Relaxed structures from a DFT study of RuP3 (P-1)

They can include metastable forms and reference structures, such as a clean host or a free molecule. Learned potentials proposed many of the starting structures, and made any amorphous part.

A crystal (RuP3), relaxed in rev-vdW-DF2:
{"group": "P-1", "cell": {"a": 5.907, "b": 5.966, "c": 8.138, "alpha": 68.69, "beta": 70.25, "gamma": 72.68}, "sites": [["P", "2i", 0.1522, 0.3173, 0.9143], ["P", "2i", 0.1707, 0.9163, 0.6812], ["P", "2i", 0.1935, 0.5293, 0.4477], ["P", "2i", 0.3172, 0.9463, 0.0594], ["P", "2i", 0.3217, 0.3366, 0.2343], ["P", "2i", 0.3411, 0.2174, 0.6572], ["Ru", "2i", 0.227, 0.9309, 0.372], ["Ru", "2i", 0.2772, 0.6334, 0.9562]]}
